Relaxed surfaces of HgSe (F-43m)

Miller indices refer to the conventional cell with roughly a = 6.1 Å. A slab's termination, or an adsorbate's site, needn't be the most stable one. Unless it was free, the lattice is the bulk crystal's, which may come from another functional.

A (100) slab (5 Hg and 5 Se atoms), relaxed in r2SCAN+rVV10 with the first 4 atoms held:
10
Lattice="4.3449 0 0 0 4.3449 0 0 0 27.9653" pbc="T T F"
Hg 0 0 11.678
Se 0 2.172 13.215
Hg 2.172 2.172 14.751
Se 2.172 0 16.287
Se 0 2.172 7.182
Hg 2.172 2.172 8.532
Se 2.172 0 10.212
Hg 0 0 17.792
Se 0 2.172 19.391
Hg 2.172 2.172 20.942

A (210) slab (22 Hg and 22 Se atoms), relaxed in r2SCAN+rVV10:
44
Lattice="6.1446 0 0 0 13.7397 0 0 0 29.2537" pbc="T T F"
Se 4.923 2.317 7.148
Hg 4.917 13.71 7.806
Se 1.337 4.71 8.204
Se 4.275 11.363 8.367
Hg 2.802 2.489 8.576
Hg 3.191 6.171 8.876
Se 1.393 0.471 9.56
Se 4.956 7.613 9.838
Hg 0.007 10.676 9.803
Hg 0.131 5.198 10.529
Hg 3.106 12.642 10.712
Se 4.466 3.35 11.014
Se 1.811 10.276 11.438
Hg 0.112 1.514 11.59
Hg 3.293 7.843 11.855
Se 1.578 6.038 12.61
Se 4.785 13.119 12.626
Hg 3.321 4.009 13.253
Hg 0.114 11.034 13.41
Se 1.591 2.021 13.781
Se 4.665 8.936 13.894
Hg 3.101 0 14.627
Hg 0.03 6.87 14.627
Se 4.665 4.804 15.359
Se 1.591 11.718 15.473
Hg 0.114 2.706 15.844
Hg 3.321 9.731 16.001
Se 4.785 0.62 16.627
Se 1.578 7.702 16.643
Hg 3.293 5.897 17.399
Hg 0.112 12.226 17.663
Se 1.811 3.464 17.816
Se 4.466 10.39 18.239
Hg 3.106 1.098 18.542
Hg 0.131 8.542 18.724
Se 4.956 6.126 19.416
Hg 0.007 3.064 19.45
Se 1.393 13.269 19.694
Hg 3.191 7.568 20.378
Hg 2.802 11.251 20.678
Se 4.275 2.377 20.886
Se 1.337 9.03 21.049
Hg 4.917 0.03 21.448
Se 4.923 11.423 22.106
